Relaxed structures: Fd-3m La2Zr2O7(110) on F-43m TbNiSb(110)

1 cell of La2Zr2O7(110) on 3 of TbNiSb(110), with [1-10] along [1-1-2]; the film is strained by +1.4% and +1.4% in the plane and −0.9% along its normal. The learned potential PET-MAD placed the film on the substrate, for up to three pairs of terminations. DFT then relaxed up to 6 Å on each side of the interface, with the rest of the substrate held and the rest of the film rigid, and the same atoms of each slab alone.

The interface (20 La, 30 Ni, 70 O, 30 Sb, 30 Tb and 20 Zr atoms), relaxed in r2SCAN+rVV10:
200
Lattice="4.466 6.3159 0 -8.932 6.3159 0 0 0 56" pbc="T T F"
Sb -6.699 6.381 7.232
Sb -2.233 6.381 7.232
Sb 2.233 6.381 7.232
Tb -2.236 3.202 7.293
Tb 2.23 3.202 7.293
Tb -2.236 9.518 7.293
Ni -0.003 1.513 7.483
Ni -4.47 7.829 7.483
Ni -0.004 7.829 7.483
Sb -4.468 3.17 9.517
Sb -0.002 3.17 9.517
Ni -2.233 4.714 9.534
Ni 2.233 4.714 9.534
Tb -4.465 6.309 9.54
Tb 0 6.309 9.54
Sb -4.468 9.486 9.517
Ni -2.233 11.03 9.534
Tb -4.465 12.625 9.54
Ni 0 1.579 11.766
Tb -2.233 3.158 11.766
Tb 2.233 3.158 11.766
Sb -6.699 6.316 11.766
Sb -2.233 6.316 11.766
Sb 2.233 6.316 11.766
Ni -4.466 7.895 11.766
Ni 0 7.895 11.766
Tb -2.233 9.474 11.766
Tb 0 0 13.999
Sb -4.466 3.158 13.999
Sb 0 3.158 13.999
Ni -6.699 4.737 13.999
Ni -2.233 4.737 13.999
Ni 2.233 4.737 13.999
Tb -4.466 6.316 13.999
Tb 0 6.316 13.999
Sb -4.466 9.474 13.999
Ni 0 1.579 16.232
Tb -2.233 3.158 16.232
Tb 2.233 3.158 16.232
Sb -6.699 6.316 16.232
Sb -2.233 6.316 16.232
Sb 2.233 6.316 16.232
Ni -4.466 7.895 16.232
Ni 0 7.895 16.232
Tb -2.233 9.474 16.232
Tb 0 0 18.465
Sb -4.466 3.158 18.465
Sb 0 3.158 18.465
Ni -6.699 4.737 18.465
Ni -2.233 4.737 18.465
Ni 2.233 4.737 18.465
Tb -4.466 6.316 18.465
Tb 0 6.316 18.465
Sb -4.466 9.474 18.465
Ni 0 1.579 20.698
Tb -2.233 3.158 20.698
Tb 2.233 3.158 20.698
Sb -6.699 6.316 20.698
Sb -2.233 6.316 20.698
Sb 2.233 6.316 20.698
Ni -4.466 7.895 20.698
Ni 0 7.895 20.698
Tb -2.233 9.474 20.698
Sb 0.013 3.141 22.909
Ni -6.697 4.747 22.916
Ni 2.235 4.737 22.938
Ni -2.238 4.761 22.889
Tb -4.464 6.315 22.932
Tb 4.45 6.299 22.931
Sb -4.448 9.467 22.916
Sb -0.034 9.467 22.896
Tb 0.011 6.303 22.951
Tb -2.31 3.142 25.044
Ni 0.002 1.549 25.055
Sb -6.696 6.367 25.161
Sb -2.243 6.361 25.17
Ni -0.021 7.836 25.151
Ni -4.442 7.852 25.172
Tb -6.607 9.509 25.158
Tb -2.226 9.498 25.173
Sb 2.203 6.329 25.295
Sb -0.029 3.322 26.958
Ni -2.309 4.735 27.131
Ni -6.655 4.733 27.188
Tb -4.479 6.389 27.414
Tb 0.062 0.102 27.458
Sb -4.449 3.29 27.451
Sb -4.427 9.527 27.477
Ni 2.179 4.866 27.623
Tb -0.182 6.439 27.617
O -0.201 0.663 29.552
O 2.069 4.387 29.555
La -0.326 3.409 29.941
O 0.032 6.242 29.893
Zr 2.265 6.427 29.935
O -2.411 2.124 30.379
La -5.567 9.518 31.276
O -1.876 4.66 31.38
O -5.45 7.102 31.568
O 1.017 2.592 31.659
O 2.914 5.856 31.717
La -7.84 6.466 31.655
Zr -1.082 6.577 31.687
O -0.713 8.576 31.675
O -3.55 10.503 31.692
Zr -3.393 3.255 31.768
O -4.378 4.447 33.147
O 0.149 5.986 33.109
O -2.532 7.053 33.067
O -2.456 2.341 33.259
Zr -4.605 6.558 33.39
La -2.34 9.657 33.395
La 0.117 3.297 33.632
Zr 2.231 6.485 33.577
O -6.584 6.019 33.849
O -4.766 8.589 33.845
O -0.269 0.744 33.85
O 2.268 4.497 34
O 1.456 2.282 35.403
La -3.417 3.357 35.404
O -1.194 4.156 35.405
O -3.814 5.995 35.406
Zr -7.884 6.514 35.403
La -1.185 6.514 35.404
O 1.444 7.031 35.404
O -1.173 8.874 35.404
Zr -5.65 9.673 35.404
O -3.821 10.745 35.408
O -0.268 0.719 36.971
O 2.359 4.425 36.971
O -6.566 5.996 36.968
O -4.729 8.605 36.972
La -0.067 3.356 37.293
Zr -4.535 6.517 37.295
Zr 2.166 6.514 37.295
La -2.3 9.672 37.294
O -2.497 2.289 37.618
O -4.334 4.428 37.619
O 0.132 5.995 37.618
O -2.501 7.035 37.618
O 1.06 2.558 39.184
Zr -3.417 3.357 39.184
O -1.588 4.429 39.188
O 2.885 5.995 39.185
La -7.884 6.514 39.184
Zr -1.185 6.514 39.183
O -5.255 7.031 39.184
O -0.777 8.598 39.182
La -5.65 9.672 39.183
O -3.427 10.472 39.184
O 0.133 5.996 40.748
O -2.496 2.289 40.752
O -4.34 4.425 40.75
O -2.501 7.035 40.75
La -0.067 3.356 41.074
Zr -4.533 6.514 41.074
Zr 2.164 6.517 41.074
La -2.3 9.671 41.072
O -0.268 0.719 41.398
O 2.365 4.428 41.399
O -6.567 5.995 41.398
O -4.73 8.605 41.397
O 1.456 2.282 42.962
La -3.417 3.357 42.963
O -1.194 4.156 42.964
O -3.814 5.995 42.965
Zr -7.884 6.514 42.963
La -1.185 6.514 42.964
O 1.444 7.031 42.964
O -1.173 8.874 42.963
Zr -5.65 9.673 42.964
O -3.821 10.745 42.968
O -0.265 0.745 44.508
O 2.331 4.417 44.511
O -6.56 6.006 44.487
O -4.73 8.594 44.489
La 0.018 3.291 44.762
Zr 2.247 6.459 44.75
Zr -4.614 6.568 45.002
La -2.288 9.667 45.028
O -2.443 2.28 45.104
O 0.158 5.961 45.101
O -2.541 7.004 45.347
O -4.331 4.474 45.355
Zr -3.311 3.172 46.631
Zr -0.978 6.478 46.625
O -0.636 8.496 46.645
O 2.883 6.014 46.657
O -5.537 7.226 46.749
O -3.564 10.566 46.651
O 0.882 2.686 46.772
O -1.62 4.457 46.838
La -7.881 6.538 46.806
La -5.67 9.662 46.799
O 0.168 6.063 48.249
O -2.543 2.228 48.252
Zr 2.312 6.419 48.476
La -0.188 3.473 48.553
O -0.259 0.842 48.793
O 2.227 4.375 48.785

The strained slab of Fd-3m La2Zr2O7(110) alone (20 La, 70 O and 20 Zr atoms), relaxed in r2SCAN+rVV10:
110
Lattice="4.466 6.3159 0 -8.932 6.3159 0 0 0 33.6" pbc="T T F"
O -0.264 0.808 7.199
O 2.18 4.367 7.213
La -0.125 3.535 7.432
Zr 2.328 6.426 7.508
O -2.563 2.205 7.741
O 0.144 6.053 7.729
O -1.636 4.468 9.131
O 0.906 2.673 9.221
La -7.881 6.533 9.183
O -5.532 7.218 9.244
La -5.659 9.648 9.216
Zr -3.314 3.178 9.347
O 2.88 6.005 9.328
O -0.65 8.507 9.342
O -3.55 10.554 9.303
Zr -0.993 6.491 9.358
O -4.336 4.471 10.643
O -2.544 7.008 10.651
O -2.437 2.283 10.871
O 0.154 5.953 10.871
Zr -4.609 6.56 10.99
La -2.291 9.677 10.972
La 0.008 3.295 11.214
Zr 2.238 6.463 11.232
O -0.27 0.734 11.475
O 2.337 4.42 11.475
O -6.568 5.991 11.49
O -4.726 8.605 11.483
O 1.452 2.283 13.022
La -3.421 3.357 13.023
O -1.197 4.156 13.024
O -3.817 5.996 13.025
Zr -7.887 6.515 13.023
La -1.188 6.514 13.024
O 1.441 7.031 13.024
O -1.176 8.874 13.024
Zr -5.653 9.674 13.024
O -3.824 10.745 13.028
O -0.272 0.719 14.59
O 2.355 4.425 14.59
O -6.569 5.996 14.588
O -4.733 8.606 14.592
La -0.07 3.356 14.912
Zr -4.538 6.517 14.915
Zr 2.163 6.515 14.914
La -2.303 9.673 14.914
O -2.501 2.29 15.237
O -4.338 4.429 15.239
O 0.128 5.995 15.238
O -2.505 7.036 15.238
O 1.057 2.558 16.803
Zr -3.42 3.358 16.804
O -1.591 4.43 16.808
O 2.882 5.996 16.805
La -7.887 6.514 16.804
Zr -1.188 6.515 16.803
O -5.258 7.031 16.804
O -0.781 8.598 16.802
La -5.654 9.673 16.803
O -3.43 10.472 16.804
O -2.5 2.29 18.372
O -4.344 4.425 18.37
O 0.13 5.996 18.367
O -2.504 7.035 18.37
La -0.07 3.357 18.693
Zr -4.537 6.515 18.694
Zr 2.161 6.517 18.694
La -2.303 9.672 18.692
O -0.272 0.72 19.018
O 2.361 4.428 19.018
O -6.571 5.996 19.018
O -4.734 8.605 19.017
O 1.452 2.283 20.581
La -3.421 3.357 20.583
O -1.197 4.156 20.584
O -3.817 5.996 20.585
Zr -7.887 6.515 20.582
La -1.188 6.514 20.583
O 1.441 7.031 20.583
O -1.176 8.874 20.583
Zr -5.653 9.674 20.583
O -3.824 10.745 20.587
O -0.269 0.745 22.128
O 2.328 4.418 22.131
O -6.564 6.007 22.107
O -4.734 8.594 22.109
La 0.015 3.292 22.381
Zr 2.244 6.46 22.37
Zr -4.617 6.569 22.622
La -2.292 9.667 22.648
O -2.446 2.28 22.724
O 0.155 5.961 22.721
O -4.335 4.475 22.974
O -2.544 7.004 22.966
Zr -0.982 6.478 24.245
Zr -3.315 3.173 24.25
O 2.88 6.015 24.276
O -0.639 8.497 24.265
O -3.567 10.566 24.27
O 0.878 2.686 24.391
La -7.884 6.538 24.425
O -5.54 7.226 24.369
La -5.673 9.663 24.418
O -1.623 4.457 24.458
O -2.547 2.228 25.872
O 0.165 6.063 25.869
Zr 2.309 6.419 26.096
La -0.192 3.473 26.173
O -0.262 0.843 26.413
O 2.224 4.376 26.404
